Relaxed surfaces of K2Cr4O13 (P21/c)

Miller indices refer to the conventional cell with roughly a = 17.1 Å, b = 7.5 Å, c = 9.3 Å, beta = 92.3°. A slab's termination, or an adsorbate's site, needn't be the most stable one. Unless it was free, the lattice is the bulk crystal's, which may come from another functional.

A (101) slab (32 Cr, 16 K and 104 O atoms), relaxed in r2SCAN:
152
Lattice="7.5003 0 0 0 19.9979 0 0 0 32.2768" pbc="T T F"
O 0.342 1.264 7.776
O 0.797 12.411 7.963
O 1.211 17.712 8.303
O 2.345 2.702 8.484
O 2.862 7.921 8.502
Cr 1.374 1.541 8.918
O 1.401 10.14 9.239
O 2.241 0.106 9.298
K 1.585 5.478 9.276
K 2.473 15.326 9.271
O 4.21 5.143 9.355
Cr 0.959 11.777 9.388
O 4.973 16.385 9.535
Cr 1.364 18.548 9.643
O 7.355 15.222 9.668
O 5.392 1.628 9.797
O 6.497 6.356 9.769
Cr 2.453 8.768 9.782
O 6.9 11.832 10.209
O 2.038 12.602 10.181
O 0.507 2.104 10.338
O 7.44 18.9 10.288
Cr 5.322 5.485 10.436
Cr 6.013 15.583 10.453
O 3.747 9.285 10.565
O 1.554 7.834 10.744
O 2.267 17.703 10.682
Cr 6.344 2.283 10.857
O 5.209 13.997 10.877
O 6.085 3.958 11.009
K 4.792 18.904 11.072
K 6.389 8.751 11.198
Cr 6.143 12.715 11.519
O 3.394 3.288 11.728
O 4.681 6.29 11.676
O 6.325 16.409 11.787
O 1.398 4.872 12.073
O 2.613 14.877 12.059
O 6.154 1.545 12.239
O 5.214 11.728 12.327
O 2.731 0.238 12.39
O 0.78 10.359 12.494
O 7.233 13.324 12.468
Cr 2.358 3.829 12.771
K 2.681 7.644 13.214
K 1.023 17.544 13.155
O 2.356 12.491 13.295
O 1.465 2.505 13.384
O 7.405 7.439 13.537
Cr 2.669 14.154 13.459
O 6.071 18.89 13.602
O 5.225 8.847 13.738
O 3.76 17.624 13.666
Cr 2.322 0.94 13.761
Cr 1.393 11.055 13.798
O 5.848 3.984 13.875
O 3.198 4.634 14.083
O 4.3 14.297 14.111
O 1.645 14.855 14.414
Cr 6.199 7.823 14.508
O 2.418 10.05 14.526
Cr 5.087 17.981 14.486
O 1.315 -0.002 14.586
O 3.614 1.283 14.642
Cr 4.815 4.738 14.779
O 0.236 11.442 14.829
O 5.17 6.399 14.905
O 5.977 16.435 14.857
K 6.339 1.289 15.119
K 4.999 11.211 15.154
Cr 5.088 15.101 15.451
O 0.264 5.569 15.821
O 6.746 8.505 15.852
O 4.74 18.725 15.855
O 2.3 7.13 16.095
O 1.059 17.163 16.082
O 4.809 4.05 16.195
O 6.05 14.083 16.182
O 0.99 2.488 16.421
O 2.996 12.708 16.425
O 4.014 15.643 16.456
Cr 1.338 6.112 16.826
K 1.249 10.002 17.123
K 2.588 19.923 17.158
O 2.227 4.777 17.42
O 3.986 9.77 17.448
O 1.42 14.814 17.372
Cr 1.065 16.475 17.498
O 7.365 19.929 17.635
O 5.065 1.216 17.69
Cr 1.337 3.231 17.791
O 6.168 11.163 17.751
Cr 2.449 13.389 17.768
O 5.395 6.358 17.863
O 0.55 6.915 18.166
O 6.948 16.578 18.194
O 2.097 17.229 18.402
Cr 6.072 0.275 18.515
Cr 5.143 10.157 18.479
O 1.475 12.365 18.539
O 0.01 3.589 18.611
O 2.321 2.323 18.675
O 3.655 13.773 18.74
Cr 6.419 7.059 18.818
O 5.215 18.708 18.893
O 6.107 8.721 18.982
K 4.773 3.668 19.121
K 6.431 13.568 19.062
Cr 6.108 17.383 19.505
O 3.483 7.888 19.808
O 4.53 10.853 19.783
O 6.481 0.977 19.886
O 1.464 9.484 19.95
O 2.404 19.667 20.038
O 6.363 6.336 20.218
O 5.148 16.341 20.204
O 2.574 4.803 20.489
O 7.145 17.924 20.548
O 0.931 14.923 20.601
Cr 2.393 8.497 20.758
K 2.639 12.461 21.078
K 1.042 2.308 21.204
O 2.334 17.255 21.268
O 1.458 7.215 21.4
Cr 2.594 18.929 21.42
O 5.304 13.378 21.533
O 6.018 3.51 21.595
O 7.497 11.927 21.711
Cr 2.262 5.63 21.824
Cr 1.572 15.728 21.841
O 4.257 19.108 21.938
O 3.69 2.313 21.989
O 5.788 8.61 22.096
O 3.15 9.38 22.068
Cr 6.203 12.445 22.495
O 2.747 14.857 22.508
O 1.642 19.585 22.48
Cr 5.115 2.664 22.633
O 3.605 5.99 22.609
O 1.223 4.827 22.742
Cr 4.709 9.435 22.889
O 0.459 16.069 22.922
O 5.992 1.109 22.979
K 6.224 5.886 23.006
O 5.151 11.072 23.038
K 5.335 15.735 23.001
Cr 5.124 19.672 23.359
O 6.612 13.292 23.774
O 6.095 18.51 23.793
O 4.962 3.5 23.974
O 4.547 8.802 24.314
O 4.092 19.948 24.5

A (001) slab (32 Cr, 16 K and 104 O atoms), relaxed in r2SCAN with the first 100 atoms held:
152
Lattice="7.5003 0 0 0 17.2504 0 0 0 36.5072" pbc="T T F"
O 2.72 10.768 12.416
O 2.982 2.27 12.594
Cr 5.106 4.856 12.808
O 6.004 6.311 12.882
O 6.125 9.083 12.912
O 6.389 12.223 12.918
O 6.098 14.908 12.885
O 6.105 0.381 12.96
O 6.065 3.616 12.993
Cr 5.104 16.387 13.15
Cr 5.138 7.867 13.264
O 3.463 13.771 13.28
O 4.037 4.883 13.955
Cr 2.362 10.788 13.971
Cr 2.396 2.268 14.085
O 1.436 15.038 14.241
O 1.395 1.023 14.274
O 1.402 3.747 14.349
O 1.111 6.431 14.317
O 1.375 9.571 14.322
O 1.496 12.343 14.353
Cr 2.394 13.798 14.427
O 4.518 16.384 14.641
O 4.781 7.886 14.819
O 3.684 10.716 14.871
O 3.571 2.147 15.159
Cr 1.072 5.157 15.242
K 6.317 1.829 15.311
K 6.403 10.559 15.329
O 5.845 13.519 15.463
O 6.942 4.975 15.89
O 3.191 13.913 15.982
O 2.095 5.369 16.408
K 2.653 8.33 16.542
Cr 4.822 13.731 16.629
K 2.567 17.06 16.56
O 7.321 16.742 16.712
O 7.434 8.172 17
O 1.03 11.002 17.052
O 0.768 2.504 17.23
Cr 6.145 5.09 17.444
O 5.246 6.545 17.518
O 5.126 9.317 17.549
O 5.153 15.142 17.522
O 5.145 0.615 17.597
O 5.186 3.85 17.63
O 4.861 12.457 17.554
Cr 6.146 16.621 17.786
Cr 6.113 8.101 17.9
O 0.287 14.005 17.916
O 7.213 5.117 18.591
Cr 1.388 11.022 18.607
Cr 1.354 2.502 18.721
O 2.355 1.257 18.911
O 2.315 15.272 18.878
O 2.348 3.981 18.986
O 2.639 6.665 18.953
O 2.375 9.805 18.959
O 2.254 12.577 18.989
Cr 1.356 14.032 19.063
O 6.733 16.618 19.277
O 6.47 8.12 19.455
O 0.066 10.95 19.507
O 0.179 2.381 19.796
K 4.934 2.063 19.947
Cr 2.678 5.391 19.878
K 4.847 10.793 19.965
O 5.405 13.753 20.099
O 4.309 5.209 20.526
O 0.559 14.147 20.618
O 1.655 5.603 21.044
K 1.183 0.043 21.196
K 1.097 8.564 21.178
Cr 6.429 13.965 21.265
O 3.929 16.976 21.348
O 3.817 8.406 21.636
O 2.72 11.236 21.688
O 2.982 2.738 21.866
Cr 5.106 5.324 22.08
O 6.105 0.849 22.233
O 6.004 6.779 22.154
O 6.125 9.551 22.185
O 6.389 12.691 22.19
O 6.098 15.376 22.158
O 6.065 4.084 22.266
Cr 5.104 16.855 22.422
Cr 5.138 8.334 22.536
O 3.463 14.239 22.552
O 4.037 5.351 23.227
Cr 2.362 11.256 23.243
Cr 2.396 2.736 23.358
O 1.395 1.491 23.547
O 1.436 15.506 23.514
O 1.402 4.215 23.622
O 1.111 6.899 23.589
O 1.375 10.039 23.595
O 1.496 12.811 23.625
Cr 2.394 14.266 23.699
O 4.518 16.852 23.914
O 4.781 8.354 24.091
O 0.992 10.459 7.805
O 0.823 1.992 8.002
O 0.355 13.78 8.699
Cr 1.369 10.49 9.332
Cr 1.369 2.018 9.478
O 2.865 6.172 9.508
O 2.465 0.866 9.714
O 2.275 3.582 9.726
O 2.46 9.366 9.691
O 2.191 12.088 9.705
Cr 1.412 13.6 9.837
O 2.449 14.779 9.808
O 0.054 10.314 10.26
O 0.155 1.826 10.528
Cr 2.726 4.996 10.53
K 4.927 1.658 10.743
K 4.824 10.464 10.712
O 5.466 13.293 10.785
O 4.325 4.712 11.259
O 0.57 13.704 11.399
O 1.671 5.402 11.628
K 1.16 8.218 11.892
K 1.277 16.863 11.924
Cr 6.449 13.497 11.993
O 3.942 16.513 12.064
O 3.826 7.936 12.352
O 3.674 11.186 24.155
O 3.558 2.61 24.443
Cr 1.051 5.626 24.514
K 6.223 2.259 24.583
K 6.341 10.905 24.615
O 5.83 13.72 24.879
O 6.93 5.418 25.108
O 3.175 14.411 25.248
O 2.035 5.829 25.722
K 2.573 0.214 25.764
K 2.676 8.658 25.795
O 7.345 0.046 25.979
Cr 4.775 14.126 25.977
O 7.447 8.808 26.247
O 5.052 4.343 26.699
Cr 6.088 5.522 26.67
O 5.035 1.006 26.793
O 5.309 7.034 26.802
O 5.041 9.756 26.816
O 5.225 15.541 26.781
O 4.635 12.951 27
Cr 6.131 17.105 27.029
Cr 6.131 8.632 27.176
O 7.145 5.342 27.808
O 6.677 17.13 28.505
O 6.508 8.663 28.702

A (20-1) slab (32 Cr, 16 K and 104 O atoms), relaxed in r2SCAN:
152
Lattice="7.5003 0 0 0 24.6994 0 0 0 29.4872" pbc="T T F"
O 2.353 24.389 7.485
O 0.537 12.458 7.648
O 4.294 1.205 8.502
O 1.364 20.805 8.508
O 0.503 8.294 8.712
Cr 2.968 0.168 8.835
O 2.174 6.272 8.848
O 6.173 13.969 8.788
Cr 7.301 12.686 9.005
O 2.761 18.627 8.986
O 3.96 15.505 9.413
O 6.43 2.694 9.471
O 6.441 11.237 9.452
O 6.218 23.706 9.472
O 4.02 3.701 9.635
K 1.308 3.791 9.621
Cr 1.114 7.178 9.647
Cr 1.686 19.677 9.557
O 1.89 0.962 9.683
K 1.398 16.329 9.717
Cr 4.902 2.363 9.753
O 3.547 23.515 9.787
O 5.228 21.377 9.891
O 0.349 18.892 10.017
O 0.855 13.101 10.107
Cr 5.274 14.879 10.062
O 7.45 6.232 10.241
K 4.671 6.288 10.228
O 4.941 9.08 10.154
Cr 5.129 22.908 10.252
K 5.11 18.647 10.447
O 6.244 16.047 10.608
Cr 5.971 10.132 10.721
O 2.126 7.949 10.954
O 2.467 20.442 11.035
O 4.717 1.699 11.207
O 7.217 9.395 11.321
O 4.9 13.883 11.257
O 0.451 22.135 11.392
O 3.038 17.428 11.909
O 5.276 23.152 11.941
O 2.766 5.123 11.998
O 5.221 11.017 11.979
O 1.205 3.03 12.222
Cr 1.544 21.323 12.163
O 1.48 15.362 12.267
Cr 2.517 8.431 12.522
O 2.594 10.003 12.618
O 7.36 0.158 12.693
K 2.67 12.84 12.688
O 5.619 20.355 12.674
K 2.587 0.535 12.752
O 4.125 7.766 12.871
O 7.442 12.434 12.906
Cr 2.191 4.025 13.015
Cr 2.534 16.35 12.976
O 2.465 22.309 12.987
O 5.745 5.613 13.203
O 6.596 18.067 13.211
O 0.769 20.2 13.277
Cr 6.204 23.918 13.268
Cr 6.13 11.673 13.413
K 6.146 2.67 13.503
K 6.476 15.182 13.479
O 1.49 7.904 13.585
O 3.762 15.517 13.566
Cr 6.649 19.602 13.584
O 3.377 3.175 13.661
Cr 4.848 6.646 13.997
O 5.154 0.134 14.081
O 1.167 4.854 14.249
O 5.151 12.706 14.158
O 6.819 22.793 14.231
O 6.499 10.461 14.382
O 1.703 17.187 14.354
O 3.766 18.809 14.689
O 3.734 5.89 14.798
O 5.797 7.513 15.133
O 1.001 14.239 15.105
O 6.334 19.845 15.239
O 0.681 1.906 15.256
O 2.349 11.994 15.329
O 2.346 24.565 15.406
Cr 2.652 18.054 15.49
O 4.123 21.525 15.826
Cr 0.852 5.098 15.903
O 3.738 9.182 15.921
O 6.01 16.795 15.902
K 1.024 9.518 16.008
K 1.354 22.029 15.984
Cr 1.371 13.027 16.075
Cr 1.296 0.781 16.219
O 6.731 4.499 16.21
O 0.904 6.632 16.276
O 1.755 19.086 16.285
O 5.035 2.391 16.5
Cr 4.967 8.349 16.511
Cr 5.31 20.674 16.472
O 0.059 12.265 16.581
O 3.375 16.934 16.617
K 4.913 24.164 16.735
O 1.881 4.345 16.814
K 4.831 11.859 16.799
O 0.141 24.542 16.794
O 4.907 14.697 16.869
Cr 4.983 16.268 16.965
O 6.02 9.338 17.22
Cr 5.956 3.377 17.324
O 6.295 21.67 17.265
O 2.224 1.548 17.546
O 2.279 13.682 17.508
O 4.734 19.576 17.489
O 4.462 7.272 17.578
O 7.049 2.564 18.096
O 2.6 10.816 18.23
O 0.283 15.304 18.166
O 2.783 23.001 18.281
O 5.033 4.257 18.453
O 5.374 16.75 18.534
Cr 1.529 14.567 18.766
O 1.256 8.652 18.879
K 2.391 6.052 19.041
Cr 2.371 1.792 19.235
O 0.051 18.467 19.247
O 2.56 15.619 19.333
K 2.83 18.411 19.259
Cr 2.226 9.82 19.425
O 6.645 11.598 19.38
O 7.152 5.808 19.47
O 2.272 3.323 19.596
O 3.954 1.184 19.7
Cr 2.599 22.337 19.734
K 6.102 8.371 19.77
Cr 6.386 17.521 19.84
O 5.61 23.738 19.804
Cr 5.814 5.022 19.93
K 6.193 20.909 19.866
O 3.48 20.998 19.852
O 1.282 0.993 20.015
O 1.059 13.462 20.035
O 1.071 22.005 20.016
O 3.541 9.194 20.075
O 4.739 6.073 20.501
Cr 0.199 12.014 20.482
O 5.326 18.428 20.639
O 1.328 10.73 20.699
Cr 4.533 24.532 20.652
O 6.997 16.405 20.775
O 6.136 3.895 20.979
O 3.206 23.495 20.985
O 6.964 12.241 21.839
O 5.147 0.311 22.002

A (110) slab (32 Cr, 16 K and 104 O atoms), relaxed in r2SCAN with the first 102 atoms held:
152
Lattice="9.2841 0 0 -0.8695 18.7903 0 0 0 33.5023" pbc="T T F"
O 3.1 13.623 12.149
O 7.53 16.494 12.359
Cr 5.619 8.37 12.552
Cr 6.568 17.876 12.6
O 5.529 2.22 12.723
Cr 7.868 14.755 12.686
K 7.078 4.894 12.763
O 0.743 11.479 12.932
O 2.153 7.997 13.026
O 8.297 0.28 13.163
O 2.888 16.117 13.226
O 0.75 17.784 13.196
O 0.074 14.592 13.254
O 6.795 7.822 13.429
O 4.657 9.489 13.4
O 7.471 11.013 13.371
O 0.118 6.535 13.463
O 5.392 17.608 13.6
O 6.802 14.126 13.693
K 1.337 1.921 13.862
O 2.886 4.595 13.902
Cr -0.323 10.85 13.939
Cr 0.977 7.729 14.025
Cr 1.926 17.235 14.073
O 0.015 9.111 14.266
O 4.445 11.982 14.477
O 2.785 18.46 14.564
O 8.133 3.049 14.657
K 2.025 13.284 14.813
O 5.334 4.371 14.856
Cr 4.319 10.434 14.895
Cr 3.78 4.175 15.16
O 7.867 16.501 15.236
K 5.979 1.3 15.289
O 4.32 7.378 15.354
O 2.829 10.129 15.402
O -0.197 11.599 15.357
O 1.288 16.387 15.483
O 3.491 2.65 15.573
O 1.615 7.275 15.606
O 4.249 14.927 15.803
O 7.963 5.538 15.872
O 5.385 10.125 16.042
Cr 8.422 3.786 16.054
K 6.667 12.731 16.081
Cr -0.27 16.103 16.228
O 0.887 0.67 16.283
Cr 3.173 6.923 16.322
O 0.692 3.697 16.405
O 3.321 5.236 16.567
O -0.393 14.576 16.609
O 7.938 8.035 16.893
O 4.224 17.376 16.936
O 7.722 0.124 17.097
O 7.528 3.151 17.219
Cr 4.372 15.688 17.18
Cr 7.816 6.509 17.274
Cr 9.276 0.035 17.448
K 0.878 9.88 17.421
O 2.16 12.486 17.46
O -0.418 17.073 17.63
O 3.296 7.684 17.699
O 4.924 1.171 17.929
O 5.93 15.337 17.897
O 6.257 6.224 18.019
O 7.742 11.013 18.145
O 4.716 12.482 18.101
O 3.225 15.233 18.148
K 2.436 2.521 18.214
O 8.962 6.11 18.267
Cr 3.765 18.437 18.342
Cr 3.226 12.177 18.608
O 2.211 18.24 18.646
K 5.52 9.328 18.689
O 0.282 0.772 18.845
O 4.76 4.151 18.938
O 3.1 10.629 19.025
O 7.53 13.5 19.236
Cr 5.619 5.377 19.429
Cr 6.568 14.882 19.477
K 7.078 1.9 19.64
Cr 7.868 11.762 19.563
O 4.659 18.016 19.6
O 0.743 8.486 19.809
O 2.153 5.004 19.903
O 7.427 16.076 20.04
O 0.074 11.598 20.131
O 2.888 13.123 20.103
O 0.75 14.79 20.073
O 7.471 8.019 20.248
O 0.118 3.541 20.34
O 6.795 4.828 20.306
O 4.657 6.495 20.276
O 5.392 14.614 20.477
O 6.802 11.132 20.57
K 0.467 17.717 20.739
O 2.886 1.601 20.779
Cr -0.323 7.856 20.816
Cr 0.977 4.735 20.902
Cr 1.926 14.241 20.95
O 0.015 6.118 21.143
O 4.445 8.988 21.354
O 8.291 5.91 7.982
O 4.291 17.98 8.919
O 8.079 8.435 9.103
Cr 8.651 6.677 9.309
O 0.951 6.664 9.576
O 8.016 10.963 10.007
O 5.05 1.598 10.088
Cr 4.366 18.687 10.308
Cr 7.885 9.443 10.44
O 7.854 6.071 10.568
O 2.128 15.439 10.573
K 0.809 12.988 10.694
O 4.99 4.177 11.069
O 5.925 18.37 11.058
O 6.283 9.201 11.161
O 4.687 15.465 11.194
O 3.214 18.174 11.246
K 2.644 5.585 11.314
O 7.741 13.97 11.29
Cr 4.63 2.668 11.471
O -0.286 9.092 11.489
Cr 3.21 15.179 11.71
O 3.06 2.562 11.79
K 5.561 12.458 11.936
O 4.752 7.152 12.049
O 2.793 15.46 21.454
K 1.984 10.154 21.566
O 5.355 1.26 21.712
Cr 4.335 7.432 21.792
Cr 3.785 1.153 22.031
O 7.831 13.519 22.014
O -0.196 8.641 22.212
K 4.901 17.027 22.188
O 4.331 4.438 22.256
O 2.858 7.146 22.308
O 1.262 13.411 22.341
O 1.62 4.241 22.444
O 2.555 18.434 22.433
K 6.736 9.623 22.808
O 5.417 7.172 22.929
O -0.309 16.54 22.934
Cr -0.34 13.169 23.062
Cr 3.179 3.924 23.194
O 3.364 2.223 23.414
O -0.471 11.648 23.495
O 6.594 15.947 23.926
Cr 8.179 15.935 24.193
O -0.534 14.176 24.399
O 3.254 4.631 24.583
O -0.746 16.701 25.52
